Relaxed point defects in YSb3Te6 (R-3m)

Each is one defect in a periodic cell, named by the atoms that it adds and removes. Nearby atoms may have rearranged, and its site needn't be the most stable one. Unless it was free, the lattice is the bulk crystal's, which may come from another functional.

One interstitial Sb atom (Sb19Te36Y6, charge +2, atomic moments summing to 0.5 μB), relaxed in r2SCAN+rVV10:
61
Lattice="-4.3008 -2.4831 -10.4831 8.6016 4.9661 -10.4831 0 -14.8984 0" pbc="T T T"
Y 4.3 -7.444 -19.074
Sb 4.445 -0.017 -18.946
Te 2.246 1.298 -17.401
Te 4.288 -9.901 -17.251
Te 4.321 -2.505 -17.273
Te 2.173 -6.2 -17.25
Te 4.327 -12.398 -14.183
Te 2.186 -8.689 -14.242
Te 6.435 -8.665 -14.205
Te 0.014 -4.996 -14.175
Te 4.283 -4.979 -14.203
Te 6.467 -1.208 -14.238
Te -0.063 -12.374 -14.042
Te 2.149 -1.313 -14.042
Sb 0.006 -7.531 -12.606
Sb 6.384 -3.68 -12.607
Sb -2.222 -11.072 -12.458
Sb 2.235 -11.097 -12.497
Sb -2.204 -3.856 -12.507
Sb 2.202 -3.833 -12.455
Sb 4.406 0.037 -12.497
Sb 6.532 3.771 -12.548
Y 4.301 -7.445 -12.38
Y -0.032 -14.915 -12.277
Te 2.15 -13.655 -10.485
Te 0.007 -9.948 -10.486
Te 4.327 -9.901 -10.532
Te -2.1 -6.294 -10.485
Te 2.152 -6.206 -10.484
Te 6.401 -6.119 -10.484
Te 4.293 -2.465 -10.484
Te 6.489 1.249 -10.532
Te -2.187 -13.662 -10.438
Te -0.026 -2.512 -10.438
Y 4.333 2.502 -8.693
Y 0.001 -4.968 -8.589
Sb -0.104 -12.448 -8.473
Sb 2.098 -8.58 -8.515
Sb 6.506 -8.555 -8.463
Sb 2.067 -1.315 -8.471
Sb 6.524 -1.341 -8.513
Sb -2.23 -16.184 -8.421
Sb -2.081 -8.733 -8.361
Sb 4.295 -4.882 -8.362
Te 2.154 -11.099 -6.928
Te 4.365 -0.038 -6.927
Te 0.019 -7.433 -6.765
Te 4.288 -7.419 -6.794
Te -2.134 -3.749 -6.764
Te -0.025 -0.013 -6.788
Te -2.165 -11.205 -6.729
Te 2.114 -3.723 -6.728
Sb 4.303 2.486 -5.244
Te -0.02 -9.908 -3.697
Te 2.129 -6.212 -3.721
Te 0.015 -2.509 -3.72
Te 2.056 1.188 -3.571
Sb -0.142 -12.396 -2.024
Y 0.002 -4.967 -1.897
Te 0.001 -7.447 -0.002
Te 0.001 0.002 -0.002

Te in place of one Y atom (Sb18Te37Y5, charge +1), relaxed in r2SCAN+rVV10:
60
Lattice="-4.3008 -2.4831 -10.4831 8.6016 4.9661 -10.4831 0 -14.8984 0" pbc="T T T"
Te 4.294 -4.967 -20.953
Y 4.311 -7.441 -19.092
Sb 4.313 -0.016 -18.956
Te 4.269 -9.93 -17.282
Te 2.164 -6.195 -17.278
Te 4.313 -2.491 -17.289
Te 2.177 1.257 -17.129
Te 0.019 -12.429 -14.155
Te 4.263 -12.432 -14.22
Te 2.185 -8.683 -14.203
Te 6.42 -8.692 -14.165
Te 4.316 -4.976 -14.192
Te 0.001 -4.92 -14.243
Te 2.145 -1.218 -14.155
Te 6.476 -1.218 -14.203
Sb -2.091 -11.155 -12.584
Sb 0.028 -7.497 -12.604
Sb -2.2 -3.711 -12.596
Sb 2.197 -3.681 -12.583
Sb 6.422 -3.675 -12.598
Sb 2.152 -11.16 -12.503
Sb 4.313 -0.004 -12.508
Sb 6.48 3.741 -12.493
Y -0.018 -14.906 -12.324
Y 4.297 -7.445 -12.319
Te -2.154 -13.654 -10.472
Te 0.002 -9.919 -10.51
Te 4.287 -9.921 -10.478
Te 8.582 -9.94 -10.517
Te -2.149 -6.2 -10.464
Te 2.145 -6.212 -10.469
Te 6.458 -6.207 -10.462
Te -0.002 -2.483 -10.471
Te 4.314 -2.485 -10.516
Te 2.138 1.235 -10.482
Te 6.447 1.223 -10.48
Y 0.011 -4.959 -8.609
Sb -0.032 -12.439 -8.492
Sb 2.131 -8.664 -8.525
Sb 6.44 -8.664 -8.464
Sb 2.112 -1.253 -8.493
Sb 6.465 -1.267 -8.521
Sb -2.224 -16.176 -8.437
Sb -2.102 -8.707 -8.407
Sb 4.309 -4.91 -8.41
Te 4.292 -12.415 -8.232
Te -2.128 -11.195 -6.766
Te 0.017 -7.441 -6.795
Te 4.293 -7.426 -6.808
Te -2.17 -3.748 -6.807
Te 2.141 -3.69 -6.768
Te -0.028 -0.017 -6.816
Te 2.147 -11.176 -6.723
Te 4.295 0.003 -6.726
Te 0.042 -9.952 -3.762
Te 2.154 -13.653 -3.739
Te 2.146 -6.187 -3.709
Te -0.017 -2.507 -3.683
Sb -0.016 -12.463 -2.115
Y -0.001 -4.969 -1.836

Te in place of one Y atom (Sb18Te37Y5, charge +3), relaxed in r2SCAN+rVV10:
60
Lattice="-4.3008 -2.4831 -10.4831 8.6016 4.9661 -10.4831 0 -14.8984 0" pbc="T T T"
Te 4.295 -4.973 -20.94
Y 4.328 -7.466 -19.085
Sb 4.303 -0.053 -18.931
Te 4.248 -9.964 -17.278
Te 2.171 -6.235 -17.264
Te 4.323 -2.525 -17.262
Te 2.146 1.24 -17.073
Te 0.004 -4.909 -14.257
Te 0.018 -12.407 -14.201
Te 4.254 -12.44 -14.21
Te 2.194 -8.689 -14.194
Te 4.352 -5.001 -14.2
Te 2.165 -1.228 -14.199
Te 6.475 -1.208 -14.193
Te 6.462 -8.706 -14.117
Sb -2.098 -11.119 -12.643
Sb 0.037 -7.496 -12.609
Sb -2.182 -3.686 -12.577
Sb 2.223 -3.705 -12.643
Sb 6.431 -3.67 -12.603
Sb 2.138 -11.164 -12.508
Sb 4.306 -0.016 -12.511
Sb 6.476 3.737 -12.436
Y 0.019 -14.885 -12.315
Y 4.311 -7.463 -12.291
Te -2.112 -13.627 -10.463
Te -0.003 -9.902 -10.514
Te 2.143 -6.21 -10.461
Te 0.043 -2.461 -10.462
Te 4.325 -2.5 -10.516
Te 2.159 1.247 -10.465
Te 8.554 4.939 -10.524
Te 4.239 -9.943 -10.449
Te -2.163 -6.184 -10.436
Te 6.467 -6.231 -10.437
Te 6.409 1.192 -10.45
Y 0 -4.935 -8.602
Sb -2.255 -16.198 -8.452
Sb -0.019 -12.438 -8.479
Sb 2.117 -8.639 -8.484
Sb 6.481 -1.295 -8.481
Sb 2.121 -1.245 -8.479
Sb -2.1 -8.714 -8.402
Sb 6.409 -8.66 -8.446
Sb 4.305 -4.909 -8.403
Te 4.288 -12.419 -8.124
Te -2.112 -11.208 -6.765
Te -0.014 -7.42 -6.779
Te 4.275 -7.409 -6.784
Te -2.205 -3.753 -6.8
Te 2.137 -3.673 -6.764
Te -0.058 -0.034 -6.828
Te 2.121 -11.141 -6.653
Te 4.315 -0.039 -6.654
Te 0.052 -9.955 -3.777
Te 2.142 -6.144 -3.72
Te 2.172 1.253 -3.734
Te -0.01 -2.472 -3.632
Sb 0.021 -12.461 -2.095
Y -0.007 -4.953 -1.805

Te in place of one Y atom (Sb18Te37Y5, charge -1), relaxed in r2SCAN+rVV10:
60
Lattice="-4.3008 -2.4831 -10.4831 8.6016 4.9661 -10.4831 0 -14.8984 0" pbc="T T T"
Y 4.316 -7.438 -19.161
Sb 4.313 0.018 -18.981
Te 4.314 -9.878 -17.328
Te 2.185 -6.244 -17.325
Te 4.28 -2.482 -17.307
Te 2.537 1.466 -17.083
Te 0.016 -12.438 -14.174
Te 2.18 -8.7 -14.219
Te 6.425 -8.699 -14.177
Te 0.005 -5.003 -14.219
Te 4.314 -4.997 -14.202
Te 2.135 -1.219 -14.178
Te 6.457 -1.211 -14.222
Te 4.343 -12.388 -14.132
Sb -2.103 -11.141 -12.592
Sb 0.018 -7.51 -12.605
Sb -2.202 -3.721 -12.607
Sb 2.205 -3.701 -12.596
Sb 6.409 -3.677 -12.602
Sb 2.154 -11.17 -12.477
Sb 4.305 0.001 -12.484
Sb 6.473 3.737 -12.427
Y 4.296 -7.506 -12.318
Y 0.036 0.021 -12.317
Te -2.156 -13.66 -10.51
Te -0.012 -9.945 -10.512
Te 4.299 -9.946 -10.469
Te -2.14 -6.222 -10.506
Te 2.152 -6.198 -10.521
Te 6.445 -6.189 -10.505
Te -4.275 -2.469 -10.507
Te -0.005 -2.487 -10.513
Te 4.281 -2.486 -10.517
Te 2.162 1.245 -10.471
Te 6.434 1.246 -10.469
Y 0.014 -4.958 -8.678
Sb 2.109 -8.689 -8.558
Sb 6.427 -1.28 -8.555
Sb -0.015 -12.411 -8.511
Sb 6.475 -8.689 -8.497
Sb -2.186 -1.261 -8.464
Sb 2.147 -1.26 -8.508
Sb -2.14 -8.694 -8.41
Sb 4.301 -4.956 -8.41
Te 4.302 2.485 -6.984
Te -2.198 -11.177 -6.794
Te 4.294 -7.465 -6.823
Te -0.011 -7.403 -6.842
Te 2.118 -3.769 -6.793
Te -2.099 -3.739 -6.845
Te 0.018 0.008 -6.829
Te 1.817 -10.974 -6.641
Te 4.303 -0.387 -6.641
Te -0.029 -9.909 -3.735
Te 2.125 -6.185 -3.719
Te -0.02 -2.497 -3.695
Te 2.155 1.243 -3.731
Sb -0.025 -12.464 -2.124
Y -0.055 -4.939 -1.837
Te 0.009 -7.447 -0.035

Y in place of one Te atom (Sb18Te35Y7, charge +1), loosely relaxed in r2SCAN+rVV10:
60
Lattice="-4.3008 -2.4831 -10.4831 8.6016 4.9661 -10.4831 0 -14.8984 0" pbc="T T T"
Te 4.297 2.464 -20.932
Y 4.298 -7.331 -19.112
Sb 4.288 -0.081 -18.918
Te 4.308 -9.836 -17.326
Te 4.289 -2.49 -17.256
Te 2.168 -6.207 -17.231
Te 2.186 -13.58 -17.138
Y 4.374 -12.106 -15.397
Te -0.063 -12.432 -14.193
Te 2.178 -8.7 -14.221
Te 6.433 -8.68 -14.187
Te -0.015 -5.003 -14.17
Te 4.293 -5.031 -14.173
Te 6.452 -1.257 -14.12
Te 2.168 -1.211 -14.091
Sb 2.288 -11.31 -13.019
Sb 6.344 3.635 -12.926
Sb 2.159 -3.801 -12.558
Sb 6.459 -3.758 -12.577
Sb -2.169 -3.702 -12.553
Sb -2.119 -11.138 -12.509
Sb 0.007 -7.538 -12.481
Y 0.02 -14.861 -12.272
Y 4.292 -7.48 -12.291
Sb 4.262 -0.248 -12.345
Te 2.149 -6.164 -10.465
Te 6.445 -6.209 -10.455
Te 4.296 -2.485 -10.535
Te 8.565 -2.448 -10.47
Te -2.158 -13.646 -10.435
Te 2.173 -13.603 -10.418
Te 0.021 -9.939 -10.439
Te 4.292 -9.944 -10.436
Te -2.156 -6.176 -10.428
Te 0.009 -2.47 -10.445
Te 6.472 1.276 -10.383
Y 4.313 -12.381 -8.561
Sb 6.367 -8.743 -8.576
Y 0.036 -4.938 -8.566
Sb -2.252 -1.308 -8.631
Sb -2.02 -8.761 -8.476
Sb -0.001 -12.414 -8.366
Sb 2.087 -8.735 -8.447
Sb 6.429 -1.19 -8.394
Sb 2.154 -1.129 -8.365
Sb 4.284 -4.968 -8.253
Te 0.011 -14.864 -6.773
Te 2.163 -11.141 -6.769
Te 4.296 -7.464 -6.762
Te -0.008 -7.422 -6.786
Te -2.157 -11.17 -6.745
Te -2.157 -3.684 -6.702
Te 2.134 -3.685 -6.715
Te 4.306 0.069 -6.733
Te 2.198 -13.619 -3.669
Te 0.03 -9.962 -3.685
Te 0.043 -2.498 -3.734
Te 2.123 -6.182 -3.636
Sb 0.015 -12.485 -2.027
Y -0.023 -4.928 -1.812

Y in place of one Te atom (Sb18Te35Y7, charge +3), loosely relaxed in r2SCAN+rVV10:
60
Lattice="-4.3008 -2.4831 -10.4831 8.6016 4.9661 -10.4831 0 -14.8984 0" pbc="T T T"
Y 4.284 -7.356 -19.114
Sb 4.277 -0.143 -18.947
Te 4.3 -9.883 -17.308
Te 2.092 -13.647 -17.216
Te 2.161 -6.239 -17.213
Te 4.268 -2.508 -17.247
Y 4.144 -12.261 -15.544
Te 0.025 -12.41 -14.187
Te 2.194 -8.7 -14.222
Te 0.02 -5.016 -14.204
Te 4.302 -5.027 -14.2
Te 6.449 -8.664 -14.125
Te 6.447 -1.268 -14.129
Te 2.183 -1.222 -14.112
Sb 2.343 -11.293 -12.936
Sb 2.198 -3.813 -12.577
Sb 6.475 -3.753 -12.614
Sb -2.096 -3.702 -12.594
Sb -2.081 -11.098 -12.526
Sb 0.031 -7.53 -12.539
Sb 6.663 -11.03 -12.447
Sb 4.252 -0.251 -12.365
Y 0.001 -14.882 -12.312
Y 4.274 -7.451 -12.285
Te -2.171 -13.671 -10.452
Te 2.135 -13.633 -10.465
Te -0.018 -2.477 -10.45
Te 4.299 -2.493 -10.535
Te 8.573 -2.467 -10.463
Te -0.004 -9.928 -10.418
Te 4.271 -9.924 -10.431
Te -2.159 -6.19 -10.43
Te 2.126 -6.157 -10.448
Te 6.435 -6.21 -10.446
Te 6.472 1.247 -10.376
Y 4.227 -12.435 -8.625
Sb 6.318 -8.683 -8.597
Y -0.003 -4.943 -8.558
Sb -2.06 -8.765 -8.463
Sb -2.039 -1.187 -8.473
Sb -0.015 -12.33 -8.402
Sb 2.041 -8.683 -8.407
Sb 6.444 -1.27 -8.37
Sb 2.195 -1.19 -8.398
Sb 4.256 -4.97 -8.251
Te 0.014 -14.87 -6.759
Te 2.132 -11.152 -6.78
Te 4.283 -7.465 -6.752
Te -0.04 -7.422 -6.761
Te 4.267 0.034 -6.756
Te -2.176 -11.187 -6.736
Te -2.197 -3.667 -6.666
Te 2.107 -3.685 -6.702
Te 2.201 -13.622 -3.737
Te 0.063 -9.914 -3.725
Te 2.132 -6.177 -3.672
Te 0.038 -2.465 -3.655
Sb 0.064 -12.399 -2.101
Y -0.018 -4.951 -1.815
Te -0.023 -0.028 -0.084

Y in place of one Te atom (Sb18Te35Y7, charge +5), loosely relaxed in r2SCAN+rVV10:
60
Lattice="-4.3008 -2.4831 -10.4831 8.6016 4.9661 -10.4831 0 -14.8984 0" pbc="T T T"
Y 4.32 -7.442 -19.058
Sb 4.273 -0.111 -19.024
Te 2.081 -13.691 -17.255
Te 4.313 -9.984 -17.156
Te 2.161 -6.267 -17.211
Te 4.273 -2.502 -17.21
Y 4.168 2.392 -15.556
Te 0.006 -4.953 -14.26
Te 0.103 -12.377 -14.151
Te 4.316 -5.035 -14.218
Te 2.238 -1.159 -14.159
Te 2.115 -8.655 -14.117
Te 6.483 -8.656 -14.134
Te 6.47 -1.288 -14.115
Sb -2.207 -11.073 -12.622
Sb -0.038 -7.406 -12.607
Sb 2.213 -3.821 -12.625
Sb 6.468 -3.779 -12.603
Sb -2.109 -3.682 -12.598
Sb 6.667 3.849 -12.49
Sb 1.932 -11.041 -12.415
Sb 4.311 -0.252 -12.42
Y 4.301 -7.437 -12.277
Y 0.005 0.003 -12.334
Te 8.526 4.924 -10.591
Te -4.235 -10.003 -10.505
Te -0.001 -9.919 -10.544
Te 2.128 -6.109 -10.517
Te 4.311 -2.489 -10.547
Te -2.15 -13.688 -10.439
Te 4.311 -9.887 -10.381
Te -2.157 -6.2 -10.408
Te 6.452 -6.214 -10.406
Te -0.027 -2.465 -10.441
Te 2.107 1.217 -10.426
Te 6.492 1.228 -10.378
Y 4.228 -12.454 -8.667
Y 0.023 -4.955 -8.581
Sb -2.019 -16.06 -8.469
Sb 6.341 -8.656 -8.537
Sb 0.007 -12.361 -8.393
Sb 2.073 -8.678 -8.388
Sb 2.204 -1.256 -8.393
Sb 6.419 -1.314 -8.389
Sb -2.183 -8.714 -8.253
Sb 4.264 -4.976 -8.249
Te 2.158 -11.135 -6.793
Te 0.054 0.031 -6.759
Te 4.336 -0.004 -6.791
Te -2.165 -11.211 -6.683
Te 4.271 -7.461 -6.728
Te -0.049 -7.412 -6.731
Te -2.18 -3.693 -6.683
Te 2.108 -3.714 -6.679
Te 0.012 -9.932 -3.776
Te 2.096 -6.162 -3.734
Te 2.198 1.269 -3.748
Te 0.043 -2.477 -3.649
Sb 0.058 -12.4 -2.116
Y 0.011 -4.975 -1.789

Y in place of one Te atom (Sb18Te35Y7, charge -1), relaxed in r2SCAN+rVV10:
60
Lattice="-4.3008 -2.4831 -10.4831 8.6016 4.9661 -10.4831 0 -14.8984 0" pbc="T T T"
Te 4.274 -4.971 -20.903
Te 4.281 2.469 -20.892
Y 4.302 -7.411 -19.035
Sb 4.219 -0.106 -18.971
Te 2.145 -6.199 -17.251
Te 4.294 -2.512 -17.271
Te 4.303 -9.909 -17.215
Te 2.181 -13.636 -17.12
Y 4.404 -12.354 -15.287
Te -0.047 -12.442 -14.166
Te 6.438 -8.664 -14.158
Te 2.149 -8.647 -14.232
Te 2.101 -1.27 -14.169
Te 6.486 -1.264 -14.231
Te -0.01 -4.962 -14.099
Te 4.282 -5.008 -14.085
Sb 2.31 -11.263 -13.057
Sb 4.301 0.185 -13.062
Sb 6.33 3.656 -12.871
Sb 0.008 -7.494 -12.483
Sb -2.191 -3.695 -12.48
Sb 6.415 -3.697 -12.485
Sb -2.084 -11.145 -12.441
Sb 2.206 -3.682 -12.443
Y 4.277 -7.498 -12.272
Y 0.042 0.023 -12.247
Te -2.153 -13.667 -10.408
Te 2.195 -13.626 -10.42
Te 0.038 -9.956 -10.446
Te 4.293 -9.948 -10.403
Te -2.178 -6.203 -10.428
Te 2.135 -6.229 -10.421
Te 6.437 -6.233 -10.428
Te -0.013 -2.48 -10.407
Te 4.297 -2.439 -10.449
Te 6.432 1.244 -10.404
Y 0.036 -4.982 -8.553
Y 4.299 2.483 -8.553
Sb -2.003 -8.81 -8.462
Sb 6.322 -8.702 -8.49
Sb 4.268 -4.775 -8.464
Sb -2.275 -1.313 -8.546
Sb 0.072 -12.444 -8.4
Sb 2.151 -8.722 -8.395
Sb 2.16 -1.161 -8.407
Sb 6.423 -1.225 -8.396
Te 0.006 -7.454 -6.768
Te 4.272 -7.439 -6.791
Te 0.011 0.004 -6.771
Te -2.148 -11.201 -6.744
Te 2.172 -11.193 -6.741
Te -2.131 -3.739 -6.734
Te 2.127 -3.702 -6.746
Te 4.29 0.027 -6.743
Te 0.018 -2.506 -3.674
Te 0 -9.945 -3.612
Te 2.106 -6.2 -3.601
Te 2.199 1.271 -3.628
Sb 0.002 -12.467 -1.994
Y -0.054 -4.962 -1.788

Y in place of one Te atom (Sb18Te35Y7, charge -3), relaxed in r2SCAN+rVV10:
60
Lattice="-4.3008 -2.4831 -10.4831 8.6016 4.9661 -10.4831 0 -14.8984 0" pbc="T T T"
Te 4.269 -4.961 -20.899
Te 4.28 2.467 -20.892
Y 4.311 -7.406 -19.042
Sb 4.188 -0.141 -18.996
Te 2.163 -6.24 -17.251
Te 4.276 -2.515 -17.257
Te 4.239 -9.842 -17.214
Te 2.203 1.271 -17.15
Y 4.468 -12.313 -15.365
Te -0.007 -12.483 -14.154
Te 2.121 -8.66 -14.206
Te 6.404 -8.533 -14.181
Te 6.468 -1.279 -14.211
Te 2.089 -1.21 -14.157
Te 0.013 -4.967 -14.106
Te 4.305 -5.045 -14.067
Sb 2.394 -11.305 -13.107
Sb 4.32 0.295 -13.123
Sb 6.387 3.668 -13.048
Sb -2.048 -11.145 -12.485
Sb 0.012 -7.501 -12.454
Sb -2.175 -3.717 -12.491
Sb 6.41 -3.682 -12.455
Sb 2.224 -3.645 -12.497
Y 4.28 -7.505 -12.277
Y 0.041 0.02 -12.231
Te -2.156 -13.682 -10.393
Te 2.182 -13.635 -10.372
Te 0.039 -9.966 -10.428
Te 4.275 -9.961 -10.406
Te -2.181 -6.201 -10.428
Te 2.137 -6.234 -10.416
Te 6.438 -6.231 -10.425
Te -0.022 -2.478 -10.396
Te 4.287 -2.431 -10.431
Te 6.416 1.228 -10.4
Y 0.037 -4.978 -8.555
Sb -2.017 -8.807 -8.462
Sb 6.277 -8.716 -8.521
Sb 4.268 -4.789 -8.465
Sb -2.325 -1.349 -8.462
Y 4.316 2.491 -8.536
Sb 0.057 -12.464 -8.382
Sb 2.129 -8.744 -8.357
Sb 2.136 -1.161 -8.384
Sb 6.389 -1.231 -8.352
Te 4.26 -7.452 -6.781
Te -0.017 -7.427 -6.765
Te 2.154 -3.73 -6.754
Te -2.155 -11.167 -6.748
Te 2.178 -11.225 -6.722
Te -2.108 -3.821 -6.723
Te 0.006 0.005 -6.731
Te 4.268 0.053 -6.72
Te 0.115 -2.6 -3.713
Te 2.189 -13.628 -3.611
Te 0.009 -9.921 -3.612
Te 2.086 -6.168 -3.584
Sb -0.012 -12.44 -2
Y -0.063 -4.953 -1.796

Y in place of one Te atom (Sb18Te35Y7, charge +2, atomic moments summing to 0.6 μB), loosely relaxed in r2SCAN+rVV10:
60
Lattice="-4.3008 -2.4831 -10.4831 8.6016 4.9661 -10.4831 0 -14.8984 0" pbc="T T T"
Te 4.297 2.466 -20.948
Y 4.294 -7.334 -19.118
Sb 4.275 -0.089 -18.918
Te 4.305 -9.862 -17.334
Te 4.284 -2.495 -17.251
Te 2.161 -6.213 -17.226
Te 2.184 -13.59 -17.136
Y 4.346 -12.131 -15.412
Te -0.026 -12.416 -14.197
Te 2.175 -8.705 -14.199
Te 6.439 -8.676 -14.18
Te -0.018 -5.003 -14.169
Te 4.293 -5.03 -14.184
Te 6.449 -1.264 -14.13
Te 2.186 -1.214 -14.093
Sb 2.271 -11.288 -12.931
Sb 6.368 -11.209 -12.849
Sb 2.17 -3.807 -12.568
Sb 6.454 -3.76 -12.589
Sb -2.154 -3.686 -12.556
Sb -2.124 -11.112 -12.535
Sb -0.004 -7.537 -12.482
Y 0.032 -14.861 -12.28
Y 4.29 -7.471 -12.29
Sb 4.273 -0.254 -12.345
Te -2.157 -13.644 -10.451
Te 2.141 -6.169 -10.462
Te 6.447 -6.212 -10.451
Te 0.006 -2.477 -10.454
Te 4.3 -2.492 -10.536
Te 8.575 -2.453 -10.481
Te 2.178 -13.613 -10.417
Te 4.303 -9.95 -10.446
Te 0.01 -9.94 -10.447
Te -2.16 -6.177 -10.433
Te 6.471 1.282 -10.391
Y 4.307 -12.396 -8.565
Sb 6.374 -8.729 -8.577
Y 0.026 -4.948 -8.567
Sb -2.226 -1.295 -8.637
Sb -2.036 -8.762 -8.474
Sb 0.003 -12.4 -8.36
Sb 2.082 -8.726 -8.438
Sb 2.159 -1.154 -8.367
Sb 6.434 -1.221 -8.381
Sb 4.272 -4.972 -8.254
Te 0.018 -14.864 -6.778
Te 2.164 -11.146 -6.762
Te 4.291 -7.462 -6.76
Te -0.01 -7.438 -6.785
Te -2.161 -11.179 -6.744
Te -2.173 -3.673 -6.699
Te 2.12 -3.686 -6.708
Te 4.297 0.043 -6.734
Te 2.21 -13.612 -3.684
Te 0.034 -9.958 -3.695
Te 2.122 -6.168 -3.658
Te 0.025 -2.469 -3.714
Sb 0.043 -12.466 -2.036
Y -0.029 -4.926 -1.82

Y in place of one Te atom (Sb18Te35Y7, charge +4, atomic moments summing to 0.6 μB), relaxed in r2SCAN+rVV10:
60
Lattice="-4.3008 -2.4831 -10.4831 8.6016 4.9661 -10.4831 0 -14.8984 0" pbc="T T T"
Y 4.305 -7.382 -19.101
Sb 4.274 -0.131 -18.941
Te 4.289 -9.914 -17.267
Te 2.072 -13.682 -17.233
Te 2.167 -6.251 -17.21
Te 4.291 -2.515 -17.232
Y 4.071 -12.312 -15.522
Te 0.05 -12.402 -14.206
Te 2.155 -8.678 -14.175
Te 0.019 -4.998 -14.217
Te 4.305 -5.028 -14.206
Te 6.461 -8.656 -14.124
Te 6.462 -1.279 -14.133
Te 2.204 -1.211 -14.127
Sb 2.221 -11.229 -12.815
Sb -2.134 -11.071 -12.575
Sb 2.203 -3.817 -12.586
Sb 6.474 -3.758 -12.623
Sb -2.095 -3.692 -12.6
Sb 6.672 -11.034 -12.458
Sb -0.008 -7.483 -12.537
Sb 4.279 -0.26 -12.385
Y 4.283 -7.44 -12.274
Y -0.002 0 -12.325
Te -2.16 -13.68 -10.454
Te 2.128 -13.656 -10.474
Te -4.277 -9.95 -10.499
Te 0.014 -9.927 -10.46
Te 2.115 -6.134 -10.457
Te 4.318 -2.492 -10.542
Te 4.278 -9.92 -10.43
Te -2.157 -6.18 -10.423
Te 6.443 -6.212 -10.43
Te -0.023 -2.468 -10.436
Te 6.489 1.241 -10.374
Y 4.22 -12.452 -8.657
Sb 6.329 -8.673 -8.596
Y -0.014 -4.932 -8.543
Sb -2.026 -1.172 -8.451
Sb -0.001 -12.331 -8.421
Sb -2.08 -8.753 -8.425
Sb 2.047 -8.679 -8.423
Sb 6.45 -1.283 -8.361
Sb 2.206 -1.225 -8.395
Sb 4.261 -4.976 -8.246
Te 0.041 -14.866 -6.761
Te 2.139 -11.143 -6.799
Te -0.04 -7.424 -6.759
Te 4.306 0.012 -6.767
Te -2.157 -11.19 -6.734
Te 4.282 -7.461 -6.75
Te 2.111 -3.694 -6.684
Te -2.229 -3.649 -6.625
Te 2.199 -13.623 -3.751
Te 0.053 -9.915 -3.749
Te 2.122 -6.161 -3.704
Te 0.052 -2.46 -3.656
Sb 0.064 -12.397 -2.105
Y -0.007 -4.949 -1.812
Te -0.041 -0.031 -0.097

Y in place of one Te atom (Sb18Te35Y7, charge -2, atomic moments summing to 0.5 μB), relaxed in r2SCAN+rVV10:
60
Lattice="-4.3008 -2.4831 -10.4831 8.6016 4.9661 -10.4831 0 -14.8984 0" pbc="T T T"
Te 4.271 -4.963 -20.9
Te 4.276 2.467 -20.901
Y 4.308 -7.404 -19.037
Sb 4.204 -0.121 -18.99
Te 4.282 -2.51 -17.266
Te 4.271 -9.874 -17.216
Te 2.154 -6.222 -17.248
Te 2.186 -13.635 -17.134
Y 4.432 -12.335 -15.326
Te -0.027 -12.46 -14.164
Te 2.141 -8.657 -14.224
Te 6.424 -8.602 -14.175
Te 6.476 -1.265 -14.225
Te 2.095 -1.242 -14.168
Te 0.006 -4.965 -14.1
Te 4.294 -5.025 -14.076
Sb 2.347 -11.279 -13.081
Sb 4.309 0.227 -13.091
Sb 6.363 3.662 -12.96
Sb -2.066 -11.142 -12.458
Sb 0.01 -7.501 -12.465
Sb -2.178 -3.708 -12.488
Sb 2.219 -3.665 -12.463
Sb 6.408 -3.686 -12.464
Y 4.283 -7.502 -12.279
Y 0.045 0.025 -12.241
Te -2.156 -13.675 -10.401
Te 2.188 -13.633 -10.391
Te 0.039 -9.96 -10.436
Te 4.282 -9.955 -10.406
Te -2.175 -6.203 -10.43
Te 2.137 -6.234 -10.418
Te 6.439 -6.229 -10.43
Te -0.016 -2.478 -10.401
Te 4.291 -2.433 -10.439
Te 6.423 1.234 -10.402
Y 0.039 -4.981 -8.553
Y 4.305 -12.411 -8.543
Sb -2.01 -8.809 -8.459
Sb 6.299 -8.712 -8.513
Sb 4.266 -4.782 -8.462
Sb -2.308 -1.335 -8.512
Sb 0.066 -12.455 -8.391
Sb 2.136 -8.737 -8.373
Sb 2.145 -1.16 -8.389
Sb 6.401 -1.23 -8.37
Te 0.003 -14.894 -6.75
Te -0.007 -7.439 -6.763
Te 4.267 -7.448 -6.789
Te -2.148 -11.185 -6.742
Te 2.176 -11.212 -6.725
Te -2.118 -3.777 -6.729
Te 2.139 -3.717 -6.744
Te 4.278 0.044 -6.727
Te 0.071 -2.553 -3.697
Te 0.006 -9.927 -3.609
Te 2.096 -6.183 -3.593
Te 2.199 1.271 -3.622
Sb -0.003 -12.452 -2.002
Y -0.055 -4.954 -1.795
